Relaxed structures from a DFT study of the C54 TiSi2(001) / 6.8 C atoms per nm² / C54 TiSi2(001) junction

They can include metastable forms and reference structures, such as a clean host or a free molecule. Learned potentials proposed many of the starting structures, and made any amorphous part.

One of the parted halves (C3Si30Ti15), relaxed in r2SCAN with the first 18 atoms held:
48
Lattice="8.2279 0 0 -4.1139 7.1682 0 0 0 35" pbc="T T F"
Si 1.035 0.815 24.101
Ti 3.812 0.815 24.101
Si 6.589 0.815 24.101
Ti -0.302 3.204 24.101
Si 2.475 3.204 24.101
Si 5.149 3.204 24.101
Si -1.639 5.594 24.101
Si 1.035 5.594 24.101
Ti 3.812 5.594 24.101
Si 0.418 2.01 26.232
Si 3.092 2.01 26.232
Ti 5.869 2.01 26.232
Si -1.022 4.399 26.232
Ti 1.755 4.399 26.232
Si 4.532 4.399 26.232
Ti -2.359 6.788 26.232
Si 0.418 6.788 26.232
Si 3.092 6.788 26.232
C -0.295 0.815 17.224
C 3.819 3.204 17.224
C -0.295 5.593 17.225
Si 2.975 1.758 17.652
Ti 5.874 2.011 17.741
Si 0.54 2.265 17.652
Si -1.138 4.147 17.652
Ti 1.76 4.4 17.741
Si 4.654 4.655 17.652
Si 2.975 6.537 17.651
Ti -2.353 6.789 17.741
Si 0.539 7.045 17.652
Ti -0.298 0.816 19.742
Ti 3.815 3.205 19.742
Ti -0.299 5.594 19.743
Si 2.468 0.825 19.861
Si 5.161 0.806 19.86
Si -1.646 3.215 19.861
Si 1.047 3.195 19.86
Si -3.067 5.585 19.86
Si 2.468 5.604 19.86
Si -1.014 1.998 21.939
Si 4.528 2.022 21.939
Si 0.415 4.412 21.939
Si 3.099 4.387 21.939
Si -3.699 6.801 21.939
Si -1.014 6.776 21.939
Ti 1.757 2.01 21.983
Ti -2.357 4.4 21.983
Ti 1.757 6.789 21.983

One of the parted halves (C3Si30Ti15), relaxed in r2SCAN with the first 18 atoms held:
48
Lattice="8.2279 0 0 -4.1139 7.1682 0 0 0 35" pbc="T T F"
Ti 2.057 1.195 6.5
Si 4.834 1.195 6.5
Si 7.508 1.195 6.5
Ti -2.057 3.584 6.5
Si 0.72 3.584 6.5
Si 3.394 3.584 6.5
Si -3.394 5.973 6.5
Si -0.72 5.973 6.5
Ti 2.057 5.973 6.5
Ti 0 0 8.63
Si 2.777 0 8.63
Si 5.451 0 8.63
Si -1.337 2.389 8.63
Si 1.337 2.389 8.63
Ti 4.114 2.389 8.63
Ti 0 4.779 8.63
Si 2.777 4.779 8.63
Si 5.451 4.779 8.63
Ti 6.171 1.194 10.748
Ti 2.057 3.584 10.749
Ti -2.057 5.973 10.749
Si 0.714 1.207 10.793
Si 3.399 1.182 10.792
Si -0.715 3.572 10.792
Si 4.829 3.596 10.793
Si 0.714 5.986 10.793
Si 3.4 5.961 10.792
Si 6.881 0.01 12.87
Si 2.767 2.399 12.871
Si 5.459 2.379 12.871
Si -1.347 4.788 12.871
Si 1.346 4.768 12.87
Si -2.768 7.158 12.871
Ti 4.114 -0.001 12.989
Ti 0 2.389 12.989
Ti 4.114 4.778 12.989
Ti 2.056 1.194 14.99
Ti -2.057 3.583 14.99
Ti 2.057 5.972 14.989
Si 7.389 0.94 15.078
Si 4.953 1.448 15.08
Si 3.274 3.33 15.08
Si 0.838 3.838 15.078
Si -0.84 5.719 15.08
Si -3.276 6.227 15.079
C 0 2.389 15.506
C 4.114 4.778 15.506
C 0 7.167 15.506

One of the parted halves (CSi30Ti15), relaxed in r2SCAN with the first 18 atoms held:
46
Lattice="8.2279 0 0 -4.1139 7.1682 0 0 0 35" pbc="T T F"
Si 1.035 0.815 24.101
Ti 3.812 0.815 24.101
Si 6.589 0.815 24.101
Ti -0.302 3.204 24.101
Si 2.475 3.204 24.101
Si 5.149 3.204 24.101
Si -1.639 5.594 24.101
Si 1.035 5.594 24.101
Ti 3.812 5.594 24.101
Si 0.418 2.01 26.232
Si 3.092 2.01 26.232
Ti 5.869 2.01 26.232
Si -1.022 4.399 26.232
Ti 1.755 4.399 26.232
Si 4.532 4.399 26.232
Ti -2.359 6.788 26.232
Si 0.418 6.788 26.232
Si 3.092 6.788 26.232
C -0.301 0.812 17.24
Si 0.584 2.28 17.647
Si 2.913 6.523 17.649
Ti 5.987 1.947 17.705
Si 3.172 2.033 17.655
Si 4.543 4.331 17.658
Ti 1.754 4.399 17.746
Si -1.041 4.461 17.66
Si 0.335 6.77 17.655
Ti -2.481 6.85 17.704
Ti -0.303 0.815 19.727
Si 2.481 0.844 19.795
Si 5.141 0.786 19.797
Si -1.624 3.224 19.797
Ti 3.822 3.197 19.843
Si -3.096 5.573 19.796
Ti -0.314 5.601 19.84
Si 1.042 3.213 19.871
Si 2.467 5.583 19.872
Si -1.028 1.991 21.928
Si -3.691 6.807 21.928
Ti 1.763 2.007 21.97
Si 4.564 1.994 21.959
Ti -2.36 4.399 21.955
Si 0.414 4.404 21.976
Si 3.095 4.394 21.977
Si -1.055 6.804 21.958
Ti 1.747 6.79 21.97

One of the parted halves (C2Si30Ti15), relaxed in r2SCAN with the first 18 atoms held:
47
Lattice="8.2279 0 0 -4.1139 7.1682 0 0 0 35" pbc="T T F"
Ti 2.057 1.195 6.5
Si 4.834 1.195 6.5
Si 7.508 1.195 6.5
Ti -2.057 3.584 6.5
Si 0.72 3.584 6.5
Si 3.394 3.584 6.5
Si -3.394 5.973 6.5
Si -0.72 5.973 6.5
Ti 2.057 5.973 6.5
Ti 0 0 8.63
Si 2.777 0 8.63
Si 5.451 0 8.63
Si -1.337 2.389 8.63
Si 1.337 2.389 8.63
Ti 4.114 2.389 8.63
Ti 0 4.779 8.63
Si 2.777 4.779 8.63
Si 5.451 4.779 8.63
Ti 6.171 1.195 10.747
Si 0.744 1.198 10.804
Si 3.37 1.191 10.804
Si -0.697 3.549 10.791
Ti 2.067 3.588 10.767
Si 4.85 3.57 10.758
Ti -2.067 5.97 10.768
Si 0.698 6.008 10.791
Si 3.378 5.987 10.758
Si 2.814 2.441 12.941
Si 5.479 2.392 12.868
Si -1.339 4.768 12.886
Si 1.341 4.789 12.885
Ti 4.115 4.779 12.871
Si -2.812 7.116 12.942
Si 2.751 7.166 12.867
Ti 4.073 0.017 13
Ti 0.043 2.372 12.999
Ti 2.058 1.196 14.979
Ti -1.839 3.459 15.003
Ti 1.845 6.097 15.003
Si 7.444 0.869 15.074
Si 4.896 1.524 15.078
Si 3.48 3.671 15.112
Si 0.979 3.816 15.121
Si -0.986 5.746 15.122
Si 4.745 5.886 15.114
C 4.023 0.049 15.449
C 0.097 2.337 15.449

One of the parted halves (C2Si30Ti15), relaxed in r2SCAN with the first 18 atoms held:
47
Lattice="8.2279 0 0 -4.1139 7.1682 0 0 0 35" pbc="T T F"
Si 1.035 0.815 24.101
Ti 3.812 0.815 24.101
Si 6.589 0.815 24.101
Ti -0.302 3.204 24.101
Si 2.475 3.204 24.101
Si 5.149 3.204 24.101
Si -1.639 5.594 24.101
Si 1.035 5.594 24.101
Ti 3.812 5.594 24.101
Si 0.418 2.01 26.232
Si 3.092 2.01 26.232
Ti 5.869 2.01 26.232
Si -1.022 4.399 26.232
Ti 1.755 4.399 26.232
Si 4.532 4.399 26.232
Ti -2.359 6.788 26.232
Si 0.418 6.788 26.232
Si 3.092 6.788 26.232
C -0.395 0.867 17.282
C 3.907 3.154 17.279
Si -0.933 4.486 17.619
Si 4.794 4.63 17.611
Si 2.835 6.558 17.613
Si 0.333 6.701 17.618
Si 3.032 1.682 17.657
Si 0.487 2.335 17.655
Ti 1.971 4.276 17.728
Ti -2.573 6.914 17.73
Ti 5.871 2.011 17.751
Ti -0.342 0.832 19.732
Ti 3.856 3.188 19.732
Si 5.115 0.763 19.789
Si -1.602 3.257 19.79
Si -3.074 5.604 19.847
Si 2.472 5.583 19.847
Si 2.45 0.814 19.865
Si 1.063 3.207 19.864
Ti -0.301 5.594 19.861
Si -1.045 2.006 21.928
Si 4.556 2.014 21.927
Si 3.115 4.364 21.941
Si -3.717 6.823 21.941
Ti 1.756 2.01 21.984
Ti -2.348 4.403 21.964
Si 0.435 4.385 21.973
Si -1.037 6.803 21.973
Ti 1.746 6.785 21.964

One of the parted halves (CSi30Ti15), relaxed in r2SCAN with the first 18 atoms held:
46
Lattice="8.2279 0 0 -4.1139 7.1682 0 0 0 35" pbc="T T F"
Ti 2.057 1.195 6.5
Si 4.834 1.195 6.5
Si 7.508 1.195 6.5
Ti -2.057 3.584 6.5
Si 0.72 3.584 6.5
Si 3.394 3.584 6.5
Si -3.394 5.973 6.5
Si -0.72 5.973 6.5
Ti 2.057 5.973 6.5
Ti 0 0 8.63
Si 2.777 0 8.63
Si 5.451 0 8.63
Si -1.337 2.389 8.63
Si 1.337 2.389 8.63
Ti 4.114 2.389 8.63
Ti 0 4.779 8.63
Si 2.777 4.779 8.63
Si 5.451 4.779 8.63
Si 3.389 5.979 10.749
Si 0.736 1.207 10.809
Si 3.363 1.206 10.794
Ti 6.167 1.192 10.759
Si -0.714 3.556 10.797
Ti 2.069 3.582 10.763
Si 4.861 3.569 10.755
Ti -2.064 5.978 10.774
Si 0.714 5.981 10.773
Ti 4.1 0 12.929
Si 5.45 2.368 12.896
Si -1.323 4.789 12.904
Si 1.358 4.783 12.873
Ti 4.119 4.77 12.855
Si 2.781 7.167 12.875
Ti 0.001 2.381 13.008
Si 2.782 2.422 12.955
Si -2.795 7.135 12.951
Ti 1.946 1.251 15.037
Ti -1.965 3.524 14.983
Ti 2.105 5.947 14.991
Si 7.176 1.018 15.123
Si 4.727 1.315 15.051
Si 3.488 3.666 15.087
Si 0.685 3.965 15.106
Si 4.782 5.816 15.105
Si -0.875 5.976 15.061
C 0.084 2.336 15.453

One of the parted halves (C3Si30Ti15), relaxed in r2SCAN with the first 18 atoms held:
48
Lattice="8.2279 0 0 -4.1139 7.1682 0 0 0 35" pbc="T T F"
Si 1.035 0.815 24.101
Ti 3.812 0.815 24.101
Si 6.589 0.815 24.101
Ti -0.302 3.204 24.101
Si 2.475 3.204 24.101
Si 5.149 3.204 24.101
Si -1.639 5.594 24.101
Si 1.035 5.594 24.101
Ti 3.812 5.594 24.101
Si 0.418 2.01 26.232
Si 3.092 2.01 26.232
Ti 5.869 2.01 26.232
Si -1.022 4.399 26.232
Ti 1.755 4.399 26.232
Si 4.532 4.399 26.232
Ti -2.359 6.788 26.232
Si 0.418 6.788 26.232
Si 3.092 6.788 26.232
C -0.297 0.813 17.224
C 3.816 3.203 17.225
C -0.299 5.593 17.225
Si 2.971 1.758 17.653
Ti 5.871 2.01 17.741
Si 0.536 2.265 17.653
Si -1.141 4.146 17.652
Ti 1.757 4.399 17.742
Si 4.651 4.654 17.652
Si 2.972 6.536 17.651
Ti -2.357 6.788 17.742
Si 0.536 7.044 17.651
Ti -0.3 0.815 19.742
Ti 3.814 3.204 19.743
Ti -0.301 5.593 19.743
Si 2.466 0.825 19.861
Si 5.159 0.804 19.86
Si -1.648 3.214 19.861
Si 1.045 3.194 19.861
Si -3.069 5.583 19.861
Si 2.466 5.603 19.86
Si -1.015 1.997 21.939
Si 4.527 2.022 21.939
Si 0.414 4.412 21.939
Si 3.098 4.387 21.939
Si -3.7 6.801 21.939
Si -1.016 6.776 21.939
Ti 1.756 2.01 21.983
Ti -2.358 4.399 21.983
Ti 1.756 6.789 21.983
